Relaxed point defects in Zr6CoAl2 (P-62m)

Each is one defect in a periodic cell, named by the atoms that it adds and removes. Nearby atoms may have rearranged, and its site needn't be the most stable one. Unless it was free, the lattice is the bulk crystal's, which may come from another functional.

One Zr vacancy (Al12Co6Zr35, net moment 3.4 μB), relaxed in r2SCAN:
53
Lattice="3.9637 -6.8653 6.6733 -7.9274 0 6.6733 -3.9637 -6.8653 -6.6733" pbc="T T T"
Co -3.915 -6.865 -5.004
Zr -4.937 -8.555 -3.3
Zr -4.937 -5.175 -3.3
Zr -2.321 -9.555 -1.694
Zr -7.124 -6.865 -1.724
Zr -2.321 -4.176 -1.694
Co -3.93 -6.865 -1.643
Zr -0.948 -12.02 -0.042
Zr -9.922 -6.865 0.009
Zr -2.048 -6.865 0.048
Zr -0.948 -1.711 -0.042
Zr -4.936 -8.492 0.08
Zr -4.936 -5.239 0.08
Al -7.889 -9.051 0.173
Al -7.889 -4.68 0.173
Zr -6.288 -11.04 1.642
Zr -2.302 -9.702 1.648
Zr -2.302 -4.028 1.648
Zr -6.288 -2.69 1.642
Co -6.859 -6.865 1.655
Zr 0.749 -6.865 1.684
Al -7.864 -9.07 3.162
Al -7.864 -4.661 3.162
Al -3.946 -11.43 3.308
Zr -4.924 -8.501 3.267
Zr -9.878 -6.865 3.29
Zr -2.064 -6.865 3.271
Zr -4.924 -5.23 3.267
Al -3.946 -2.3 3.308
Al -0.013 -9.156 3.407
Al -0.013 -4.575 3.407
Zr -6.28 -10.924 4.986
Zr -2.413 -9.659 5.046
Zr -7.138 -6.865 5.032
Co -3.967 -6.865 4.969
Zr 0.807 -6.865 4.973
Zr -2.413 -4.072 5.046
Zr -6.28 -2.806 4.986
Al 0.025 -9.184 6.605
Al 0.025 -4.546 6.605
Al -7.91 -9.133 6.663
Zr -4.944 -8.567 6.651
Zr -1.973 -6.865 6.66
Zr -4.944 -5.164 6.651
Al -7.91 -4.598 6.663
Zr -6.397 -10.941 8.346
Co -3.929 -6.865 8.323
Zr -6.397 -2.79 8.346
Zr 0.791 -6.865 8.352
Zr -4.924 -8.574 9.996
Zr -1.972 -6.865 10.006
Zr -4.924 -5.157 9.996
Co -3.945 -6.865 11.658

One Co vacancy (Al12Co5Zr36, net moment 5.8 μB), relaxed in r2SCAN:
53
Lattice="3.9637 -6.8653 6.6733 -7.9274 0 6.6733 -3.9637 -6.8653 -6.6733" pbc="T T T"
Zr -4.922 -8.525 -3.376
Zr -2.047 -6.865 -3.376
Zr -4.922 -5.205 -3.376
Zr -2.383 -9.603 -1.69
Zr -7.125 -6.865 -1.69
Co -3.964 -6.865 -1.688
Zr -2.383 -4.127 -1.69
Al -3.952 -11.43 -0.019
Al -0.017 -9.157 -0.019
Al -7.922 -9.138 -0.019
Zr -4.95 -8.574 -0.003
Zr -1.991 -6.865 -0.003
Zr -4.95 -5.157 -0.003
Al -7.922 -4.593 -0.019
Al -0.017 -4.574 -0.019
Al -3.952 -2.301 -0.019
Zr -0.957 -12.074 0.063
Zr -9.978 -6.865 0.063
Zr -0.957 -1.657 0.063
Zr -6.338 -10.978 1.655
Zr -2.358 -9.646 1.695
Zr -7.175 -6.865 1.695
Co -3.964 -6.865 1.651
Zr 0.785 -6.865 1.655
Zr -2.358 -4.084 1.695
Zr -6.338 -2.753 1.655
Zr -4.944 -8.564 3.328
Zr -2.003 -6.865 3.328
Zr -4.944 -5.167 3.328
Al -3.973 -11.438 3.361
Al -7.92 -9.16 3.361
Al 0.001 -9.144 3.361
Al -7.92 -4.571 3.361
Al 0.001 -4.587 3.361
Al -3.973 -2.292 3.361
Zr -2.356 -9.65 4.99
Zr -7.179 -6.865 4.99
Co -3.964 -6.865 4.994
Zr -2.356 -4.081 4.99
Zr -6.355 -11.007 5.054
Zr 0.818 -6.865 5.054
Zr -6.355 -2.724 5.054
Zr -4.944 -8.564 6.668
Zr -2.002 -6.865 6.668
Zr -4.944 -5.167 6.668
Zr -6.279 -10.875 8.334
Zr 0.667 -6.865 8.334
Zr -6.279 -2.855 8.334
Co -3.964 -6.865 8.35
Zr -4.947 -8.569 10.015
Zr -1.997 -6.865 10.015
Zr -4.947 -5.162 10.015
Co -3.964 -6.865 11.714

One Al vacancy (Al11Co6Zr36, net moment 0.7 μB), relaxed in r2SCAN:
53
Lattice="3.9637 -6.8653 6.6733 -7.9274 0 6.6733 -3.9637 -6.8653 -6.6733" pbc="T T T"
Co -3.98 -6.876 -5.013
Zr -4.934 -8.566 -3.323
Zr -2.002 -6.871 -3.329
Zr -2.276 -9.612 -1.682
Zr -7.148 -6.86 -1.652
Co -3.955 -6.853 -1.663
Zr -2.351 -4.145 -1.638
Zr -0.994 -12.065 0.002
Al -3.926 -11.397 0.006
Al -7.927 -9.154 0.014
Zr -4.924 -8.572 -0.008
Zr -9.933 -6.844 -0.008
Zr -2.024 -6.837 0.002
Zr -4.959 -5.157 0.004
Zr -0.982 -1.716 0.004
Zr -6.321 -11.001 1.637
Zr -7.131 -6.839 1.637
Zr -2.265 -9.599 1.673
Zr 0.747 -6.969 1.673
Co -3.965 -6.846 1.66
Zr -2.368 -4.11 1.655
Zr -6.339 -2.76 1.655
Al -7.927 -9.154 3.186
Zr -0.979 -12.019 3.314
Al -3.966 -11.426 3.329
Zr -4.95 -8.561 3.344
Zr -1.992 -6.873 3.314
Al -7.94 -4.587 3.329
Al 0.015 -4.583 3.329
Al -3.964 -2.288 3.34
Zr -4.951 -5.175 3.351
Al 0 -9.154 3.499
Zr -6.393 -10.896 4.991
Zr -2.414 -9.622 5.035
Zr -7.186 -6.954 4.991
Co -3.957 -6.879 5.01
Zr 0.801 -6.829 5.035
Zr -2.367 -4.11 5.021
Zr -6.34 -2.76 5.021
Al -4.022 -11.432 6.68
Al 0 -9.154 6.652
Zr -4.909 -8.559 6.676
Zr -1.987 -6.857 6.677
Zr -4.961 -5.181 6.666
Al -7.907 -4.632 6.68
Zr -6.409 -10.893 8.346
Co -3.946 -6.874 8.333
Zr 0.779 -6.862 8.329
Zr -6.367 -2.756 8.311
Zr -4.956 -8.569 9.987
Zr -2.006 -6.855 10.024
Zr -4.939 -5.164 10.017
Co -3.979 -6.864 11.683
